Relaxed surfaces of Sr3Rh4Ga4 (I-43m)

Miller indices refer to the conventional cell with roughly a = 7.8 Å. A slab's termination, or an adsorbate's site, needn't be the most stable one. Unless it was free, the lattice is the bulk crystal's, which may come from another functional.

A (211) slab with NH3 added as an adsorbate (12 Ga, 3 H, 1 N, 12 Rh and 9 Sr atoms), relaxed in r2SCAN with the first 18 atoms held:
37
Lattice="6.7044 0 0 0 10.9482 0 0 0 24.8814" pbc="T T F"
Ga 6.363 0 6.556
Rh 3.927 0 6.676
Rh 1.574 1.365 7.415
Rh 1.574 9.583 7.415
Sr 4.371 2.838 7.558
Sr 4.371 8.11 7.558
Rh 6.127 5.474 8.116
Ga 0.873 3.488 8.322
Ga 0.873 7.46 8.322
Ga 3.083 0 8.898
Sr 0 0 9.61
Rh 1.738 5.474 9.61
Ga 4.175 5.474 9.61
Rh 6.125 4.055 10.43
Rh 6.125 6.893 10.43
Rh 3.89 0 11.132
Sr 2.235 2.737 11.191
Sr 2.235 8.211 11.191
Ga 5.349 2.076 11.635
Ga 5.349 8.872 11.635
Ga 0.826 5.474 11.992
Sr 4.387 5.474 12.613
Rh 6.311 0 12.708
Ga 2.036 0 12.799
Rh 3.985 1.419 13.663
Rh 3.985 9.529 13.663
Rh 1.899 5.474 14.151
Sr 6.577 3.028 14.456
Sr 6.577 7.92 14.456
Ga 3.03 3.382 14.636
Ga 3.03 7.566 14.636
Ga 5.549 0 15.029
Sr 2.311 0 15.911
H 4.603 0 17.791
N 3.686 0 18.243
H 3.662 0.816 18.846
H 3.662 10.133 18.846

A (211) slab with NH3 added as an adsorbate (12 Ga, 3 H, 1 N, 12 Rh and 9 Sr atoms), relaxed in r2SCAN with the first 18 atoms held:
37
Lattice="6.7044 0 0 0 10.9482 0 0 0 24.8814" pbc="T T F"
Ga 6.363 0 6.556
Rh 3.927 0 6.676
Rh 1.574 1.365 7.415
Rh 1.574 9.583 7.415
Sr 4.371 2.838 7.558
Sr 4.371 8.11 7.558
Rh 6.127 5.474 8.116
Ga 0.873 3.488 8.322
Ga 0.873 7.46 8.322
Ga 3.083 0 8.898
Sr 0 0 9.61
Rh 1.738 5.474 9.61
Ga 4.175 5.474 9.61
Rh 6.125 4.055 10.43
Rh 6.125 6.893 10.43
Rh 3.89 0 11.132
Sr 2.235 2.737 11.191
Sr 2.235 8.211 11.191
Ga 5.344 2.072 11.627
Ga 5.35 8.873 11.637
Ga 0.827 5.475 11.991
Sr 4.389 5.481 12.611
Rh 6.304 0.002 12.723
Ga 2.031 -0.001 12.797
Rh 3.976 1.42 13.66
Rh 3.983 9.532 13.661
Rh 1.897 5.478 14.15
Sr 6.587 3.015 14.42
Sr 6.568 7.922 14.461
Ga 3.035 3.392 14.621
Ga 3.021 7.573 14.63
Ga 5.524 0.004 15.046
Sr 2.291 10.945 15.909
H 4.346 1.219 17.706
H 3.155 2.312 17.768
N 3.371 1.34 17.978
H 3.319 1.229 18.984

A (110) slab (8 Ga, 8 Rh and 6 Sr atoms), relaxed in RPBE with the first 13 atoms held:
22
Lattice="6.8293 0 0 -2.2764 6.4387 0 0 0 25.1112" pbc="T T F"
Rh 4.009 5.67 6.688
Ga 0.775 1.097 7.353
Sr 4.377 1.471 7.674
Sr -0.072 4.617 7.674
Ga 3.125 4.42 8.535
Rh 1.688 2.387 9.144
Sr 0 0 10.585
Ga 3.138 0.783 10.585
Ga -0.307 3.219 10.585
Rh 4.041 3.219 10.585
Rh 1.688 4.883 10.585
Rh 1.688 2.387 12.026
Ga 3.138 4.437 12.695
Sr 4.542 1.64 13.386
Sr 0.032 4.829 13.386
Ga 0.87 1.231 14.041
Rh 3.888 5.499 14.844
Rh 6.194 1.616 16.01
Rh -0.541 6.378 16.01
Ga 4.19 0.05 16.133
Ga -1.35 3.967 16.133
Sr 2.206 3.119 16.432

A (110) slab with O added as an adsorbate (8 Ga, 1 O, 8 Rh and 6 Sr atoms), relaxed in RPBE with the first 16 atoms held:
23
Lattice="6.8293 0 0 -2.2764 6.4387 0 0 0 25.1112" pbc="T T F"
Sr 2.206 3.12 6.194
Ga 4.184 0.046 6.48
Ga -1.351 3.96 6.48
Rh 6.192 1.608 6.608
Rh -0.548 6.373 6.608
Rh 3.884 5.492 7.765
Ga 0.872 1.233 8.574
Sr 4.553 1.61 9.238
Sr 0 4.829 9.238
Ga 3.138 4.437 9.917
Rh 1.688 2.387 10.585
Sr 0 0 12.026
Ga 3.138 0.783 12.026
Ga -0.307 3.219 12.026
Rh 4.041 3.219 12.026
Rh 1.688 4.883 12.026
Rh 1.679 2.416 13.392
Ga 3.13 4.347 14.084
Sr 4.342 1.291 15.147
Ga 1.042 0.883 15.228
Sr 0.058 4.427 15.386
Rh 4.055 5.521 15.908
O 2.583 0.173 16.103

A (110) slab with O added as an adsorbate (8 Ga, 1 O, 8 Rh and 6 Sr atoms), relaxed in RPBE with the first 16 atoms held:
23
Lattice="6.8293 0 0 -2.2764 6.4387 0 0 0 25.1112" pbc="T T F"
Sr 2.206 3.12 6.194
Ga 4.184 0.046 6.48
Ga -1.351 3.96 6.48
Rh 6.192 1.608 6.608
Rh -0.548 6.373 6.608
Rh 3.884 5.492 7.765
Ga 0.872 1.233 8.574
Sr 4.553 1.61 9.238
Sr 0 4.829 9.238
Ga 3.138 4.437 9.917
Rh 1.688 2.387 10.585
Sr 0 0 12.026
Ga 3.138 0.783 12.026
Ga -0.307 3.219 12.026
Rh 4.041 3.219 12.026
Rh 1.688 4.883 12.026
Rh 1.689 2.428 13.447
Ga 3.183 4.428 14.018
Ga 0.718 0.902 15.063
Sr 4.161 1.677 15.309
Sr 0.32 4.639 15.621
Rh 3.698 5.765 15.887
O 1.809 6.123 16.537

A (110) slab with CO added as an adsorbate (1 C, 8 Ga, 1 O, 8 Rh and 6 Sr atoms), relaxed in RPBE with the first 16 atoms held:
24
Lattice="6.8293 0 0 -2.2764 6.4387 0 0 0 25.1112" pbc="T T F"
Sr 2.206 3.12 6.194
Ga 4.184 0.046 6.48
Ga -1.351 3.96 6.48
Rh 6.192 1.608 6.608
Rh -0.548 6.373 6.608
Rh 3.884 5.492 7.765
Ga 0.872 1.233 8.574
Sr 4.553 1.61 9.238
Sr 0 4.829 9.238
Ga 3.138 4.437 9.917
Rh 1.688 2.387 10.585
Sr 0 0 12.026
Ga 3.138 0.783 12.026
Ga -0.307 3.219 12.026
Rh 4.041 3.219 12.026
Rh 1.688 4.883 12.026
Rh 1.716 2.427 13.444
Ga 3.14 4.441 14.063
Sr 4.333 1.53 15.045
Sr -0.008 4.6 15.035
Ga 0.772 1.099 15.187
Rh 4.012 5.672 15.969
C 3.826 5.394 17.82
O 3.732 5.25 18.976

A (110) slab with CO added as an adsorbate (1 C, 8 Ga, 1 O, 8 Rh and 6 Sr atoms), relaxed in RPBE with the first 16 atoms held:
24
Lattice="6.8293 0 0 -2.2764 6.4387 0 0 0 25.1112" pbc="T T F"
Sr 2.206 3.12 6.194
Ga 4.184 0.046 6.48
Ga -1.351 3.96 6.48
Rh 6.192 1.608 6.608
Rh -0.548 6.373 6.608
Rh 3.884 5.492 7.765
Ga 0.872 1.233 8.574
Sr 4.553 1.61 9.238
Sr 0 4.829 9.238
Ga 3.138 4.437 9.917
Rh 1.688 2.387 10.585
Sr 0 0 12.026
Ga 3.138 0.783 12.026
Ga -0.307 3.219 12.026
Rh 4.041 3.219 12.026
Rh 1.688 4.883 12.026
Rh 1.711 2.396 13.438
Ga 3.122 4.421 14.043
Sr -0.038 4.64 14.946
Ga 0.582 1.136 15.138
Sr 4.133 1.667 15.451
Rh 4.007 5.529 15.978
C 4.045 4.172 17.237
O 4.121 3.135 17.828

A (211) slab (12 Ga, 12 Rh and 9 Sr atoms), relaxed in RPBE with the first 14 atoms held:
33
Lattice="6.8293 0 0 0 11.1522 0 0 0 25.0581" pbc="T T F"
Ga 1.969 0 10.919
Rh 6.318 0 10.919
Sr 4.553 5.576 10.919
Ga 0.861 5.576 11.703
Ga 5.414 2.11 12.137
Ga 5.414 9.043 12.137
Sr 2.276 2.788 12.529
Sr 2.276 8.364 12.529
Rh 3.965 0 12.583
Rh 6.241 4.135 13.307
Rh 6.241 7.017 13.307
Sr 0 0 14.139
Rh 1.765 5.576 14.139
Ga 4.246 5.576 14.139
Sr 2.357 0 7.79
Ga 5.546 0 8.548
Ga 3.068 3.45 8.992
Ga 3.068 7.703 8.992
Sr 6.719 2.968 9.256
Sr 6.719 8.184 9.256
Rh 1.909 5.576 9.497
Rh 3.988 1.441 10.022
Rh 3.988 9.711 10.022
Ga 3.145 0 14.861
Ga 0.898 3.555 15.469
Ga 0.898 7.598 15.469
Rh 6.24 5.576 15.654
Sr 4.468 2.879 16.2
Sr 4.468 8.273 16.2
Rh 1.608 1.386 16.376
Rh 1.608 9.766 16.376
Rh 4 0 17.131
Ga 6.48 0 17.261

A (211) slab (12 Ga, 12 Rh and 9 Sr atoms), relaxed in RPBE with the first 20 atoms held:
33
Lattice="6.8293 0 0 0 11.1522 0 0 0 25.0581" pbc="T T F"
Sr 2.357 0 6.54
Ga 5.546 0 7.298
Ga 3.068 3.45 7.742
Ga 3.068 7.703 7.742
Sr 6.719 2.968 8.006
Sr 6.719 8.184 8.006
Rh 1.909 5.576 8.247
Rh 3.988 1.441 8.772
Rh 3.988 9.711 8.772
Ga 1.969 0 9.669
Rh 6.318 0 9.669
Sr 4.553 5.576 9.669
Ga 0.861 5.576 10.453
Ga 5.414 2.11 10.887
Ga 5.414 9.043 10.887
Rh 3.965 0 11.333
Sr 2.276 2.788 11.279
Sr 2.276 8.364 11.279
Rh 6.241 4.135 12.057
Rh 6.241 7.017 12.057
Sr 6.738 0 12.923
Rh 1.768 5.576 12.872
Ga 4.228 5.576 12.921
Ga 3.102 0 13.598
Ga 0.896 3.556 14.213
Ga 0.896 7.596 14.213
Rh 6.241 5.576 14.402
Sr 4.453 2.88 14.968
Sr 4.453 8.273 14.968
Rh 1.594 1.387 15.126
Rh 1.594 9.765 15.126
Rh 3.997 0 15.86
Ga 6.475 0 16.03

A (211) slab (12 Ga, 12 Rh and 9 Sr atoms), relaxed in RPBE with the first 21 atoms held:
33
Lattice="6.8293 0 0 0 11.1522 0 0 0 25.0581" pbc="T T F"
Ga 6.48 0 6.547
Rh 4 0 6.678
Rh 1.608 1.386 7.432
Rh 1.608 9.766 7.432
Sr 4.468 2.879 7.608
Sr 4.468 8.273 7.608
Rh 6.24 5.576 8.154
Ga 0.898 3.555 8.339
Ga 0.898 7.598 8.339
Ga 3.145 0 8.947
Sr 0 0 9.669
Rh 1.765 5.576 9.669
Ga 4.246 5.576 9.669
Rh 6.241 4.135 10.501
Rh 6.241 7.017 10.501
Rh 3.965 0 11.225
Sr 2.276 2.788 11.279
Sr 2.276 8.364 11.279
Ga 5.414 2.11 11.671
Ga 5.414 9.043 11.671
Ga 0.861 5.576 12.105
Sr 4.475 5.576 12.727
Rh 6.405 0 12.816
Ga 2.051 0 12.897
Rh 4.053 1.443 13.789
Rh 4.053 9.709 13.789
Rh 1.935 5.576 14.301
Sr 6.712 3.039 14.55
Sr 6.712 8.113 14.55
Ga 3.094 3.45 14.786
Ga 3.094 7.702 14.786
Ga 5.652 0 15.202
Sr 2.429 0 16.01

A (211) slab with O added as an adsorbate (12 Ga, 1 O, 12 Rh and 9 Sr atoms), relaxed in RPBE with the first 21 atoms held:
34
Lattice="6.8293 0 0 0 11.1522 0 0 0 25.0581" pbc="T T F"
Ga 6.48 0 6.547
Rh 4 0 6.678
Rh 1.608 1.386 7.432
Rh 1.608 9.766 7.432
Sr 4.468 2.879 7.608
Sr 4.468 8.273 7.608
Rh 6.24 5.576 8.154
Ga 0.898 3.555 8.339
Ga 0.898 7.598 8.339
Ga 3.145 0 8.947
Sr 0 0 9.669
Rh 1.765 5.576 9.669
Ga 4.246 5.576 9.669
Rh 6.241 4.135 10.501
Rh 6.241 7.017 10.501
Rh 3.965 0 11.225
Sr 2.276 2.788 11.279
Sr 2.276 8.364 11.279
Ga 5.414 2.11 11.671
Ga 5.414 9.043 11.671
Ga 0.861 5.576 12.105
Sr 4.519 5.551 12.723
Rh 6.435 11.135 12.786
Ga 2.067 11.103 12.939
Rh 4.056 1.475 13.745
Rh 4.121 9.752 13.859
Rh 1.967 5.609 14.285
Sr 6.769 8.136 14.474
Ga 3.133 3.48 14.736
Ga 3.157 7.724 14.759
Sr 6.715 3.03 14.853
Ga 5.656 0.1 15.217
Sr 2.308 0.217 16.126
O 0.139 1.055 16.202

A (211) slab with O added as an adsorbate (12 Ga, 1 O, 12 Rh and 9 Sr atoms), relaxed in RPBE with the first 21 atoms held:
34
Lattice="6.8293 0 0 0 11.1522 0 0 0 25.0581" pbc="T T F"
Ga 6.48 0 6.547
Rh 4 0 6.678
Rh 1.608 1.386 7.432
Rh 1.608 9.766 7.432
Sr 4.468 2.879 7.608
Sr 4.468 8.273 7.608
Rh 6.24 5.576 8.154
Ga 0.898 3.555 8.339
Ga 0.898 7.598 8.339
Ga 3.145 0 8.947
Sr 0 0 9.669
Rh 1.765 5.576 9.669
Ga 4.246 5.576 9.669
Rh 6.241 4.135 10.501
Rh 6.241 7.017 10.501
Rh 3.965 0 11.225
Sr 2.276 2.788 11.279
Sr 2.276 8.364 11.279
Ga 5.414 2.11 11.671
Ga 5.414 9.043 11.671
Ga 0.861 5.576 12.105
Rh 6.44 0 12.759
Sr 4.554 5.576 12.756
Ga 2.071 0 12.975
Rh 4.084 1.467 13.808
Rh 4.084 9.685 13.808
Rh 1.97 5.576 14.29
Sr 0.042 2.878 14.567
Sr 0.042 8.274 14.567
Ga 3.209 3.489 14.799
Ga 3.209 7.664 14.799
Ga 5.592 0 15.174
O 0.224 0 16.298
Sr 2.482 0 16.257

A (211) slab with CO added as an adsorbate (1 C, 12 Ga, 1 O, 12 Rh and 9 Sr atoms), relaxed in RPBE with the first 20 atoms held:
35
Lattice="6.8293 0 0 0 11.1522 0 0 0 25.0581" pbc="T T F"
Sr 2.357 0 6.54
Ga 5.546 0 7.298
Ga 3.068 3.45 7.742
Ga 3.068 7.703 7.742
Sr 6.719 2.968 8.006
Sr 6.719 8.184 8.006
Rh 1.909 5.576 8.247
Rh 3.988 1.441 8.772
Rh 3.988 9.711 8.772
Ga 1.969 0 9.669
Rh 6.318 0 9.669
Sr 4.553 5.576 9.669
Ga 0.861 5.576 10.453
Ga 5.414 2.11 10.887
Ga 5.414 9.043 10.887
Rh 3.965 0 11.333
Sr 2.276 2.788 11.279
Sr 2.276 8.364 11.279
Rh 6.241 4.135 12.057
Rh 6.241 7.017 12.057
Sr 6.742 0 12.926
Rh 1.755 5.576 12.866
Ga 4.238 5.576 12.9
Ga 3.124 11.151 13.602
Ga 0.892 3.553 14.213
Ga 0.891 7.599 14.213
Rh 6.212 5.576 14.498
Sr 4.44 2.897 15.047
Sr 4.44 8.254 15.049
Rh 1.608 1.383 15.11
Rh 1.608 9.769 15.113
Rh 4.001 -0.001 15.875
Ga 6.482 0 16.023
C 5.725 5.571 16.285
O 5.394 5.565 17.422
